Relaxed surfaces of Sc4Si2Ga2YSrS2 (Cmcm)

Miller indices refer to the conventional cell with roughly a = 4.0 Å, b = 64.7 Å, c = 3.9 Å. A slab's termination, or an adsorbate's site, needn't be the most stable one. Unless it was free, the lattice is the bulk crystal's, which may come from another functional.

A (010) slab (4 Ga, 4 S, 8 Sc, 4 Si, 2 Sr and 2 Y atoms, net moment 0.3 μB), relaxed in r2SCAN:
24
Lattice="3.8767 0 0 0 4.0666 0 0 0 44.8269" pbc="T T F"
Sr 2.908 0 7.734
S 0.969 2.033 7.889
Sc 0.969 2.033 10.649
Si 2.908 0 10.754
Y 2.908 0 13.498
S 0.969 2.033 13.524
Sc 0.969 2.033 16.102
Ga 2.908 0 16.555
Si 0.969 0 18.188
Sc 2.908 2.033 18.775
Sc 0.969 0 21.005
Ga 2.908 2.033 21.6
Ga 0.969 2.033 23.227
Sc 2.908 0 23.822
Sc 0.969 2.033 26.052
Si 2.908 0 26.639
Ga 0.969 0 28.271
Sc 2.908 2.033 28.725
Y 0.969 0 31.329
S 2.908 2.033 31.303
Si 0.969 0 34.073
Sc 2.908 2.033 34.177
S 2.908 2.033 36.938
Sr 0.969 0 37.092

A (010) slab with S2Sr2 beyond the crystal's formula (4 Ga, 6 S, 8 Sc, 4 Si, 4 Sr and 2 Y atoms, net moment 0.3 μB), relaxed in r2SCAN:
28
Lattice="3.8767 0 0 0 4.0666 0 0 0 51.0707" pbc="T T F"
S 2.908 0 7.755
Sr 0.969 2.033 7.867
Sr 2.908 0 10.823
S 0.969 2.033 10.97
Sc 0.969 2.033 13.775
Si 2.908 0 13.875
Y 2.908 0 16.623
S 0.969 2.033 16.645
Sc 0.969 2.033 19.223
Ga 2.908 0 19.677
Si 0.969 0 21.31
Sc 2.908 2.033 21.897
Sc 0.969 0 24.126
Ga 2.908 2.033 24.722
Ga 0.969 2.033 26.348
Sc 2.908 0 26.944
Sc 0.969 2.033 29.174
Si 2.908 0 29.761
Ga 0.969 0 31.393
Sc 2.908 2.033 31.847
Y 0.969 0 34.447
S 2.908 2.033 34.426
Si 0.969 0 37.196
Sc 2.908 2.033 37.296
S 2.908 2.033 40.101
Sr 0.969 0 40.247
Sr 2.908 2.033 43.203
S 0.969 0 43.316

A (010) slab with Ga4S2Sc6Si2Y2 beyond the crystal's formula (8 Ga, 6 S, 14 Sc, 6 Si, 2 Sr and 4 Y atoms, net moment 0.7 μB), relaxed in r2SCAN:
40
Lattice="3.8767 0 0 0 4.0666 0 0 0 65.6016" pbc="T T F"
S 0.969 2.033 7.56
Y 2.908 0 7.929
Sc 0.969 2.033 10.255
Ga 2.908 0 10.768
Si 0.969 0 12.391
Sc 2.908 2.033 12.972
Sc 0.969 0 15.207
Ga 2.908 2.033 15.798
Ga 0.969 2.033 17.421
Sc 2.908 0 18.022
Sc 0.969 2.033 20.25
Si 2.908 0 20.837
Ga 0.969 0 22.47
Sc 2.908 2.033 22.923
Y 0.969 0 25.525
S 2.908 2.033 25.501
Si 0.969 0 28.273
Sc 2.908 2.033 28.371
S 2.908 2.033 31.155
Sr 0.969 0 31.325
Sr 2.908 2.033 34.277
S 0.969 0 34.447
Sc 0.969 0 37.231
Si 2.908 2.033 37.328
S 0.969 0 40.1
Y 2.908 2.033 40.076
Sc 0.969 0 42.678
Ga 2.908 2.033 43.132
Si 0.969 2.033 44.765
Sc 2.908 0 45.351
Sc 0.969 2.033 47.58
Ga 2.908 0 48.18
Ga 0.969 0 49.804
Sc 2.908 2.033 50.394
Sc 0.969 0 52.63
Si 2.908 2.033 53.211
Ga 0.969 2.033 54.833
Sc 2.908 0 55.347
Y 0.969 2.033 57.672
S 2.908 0 58.042
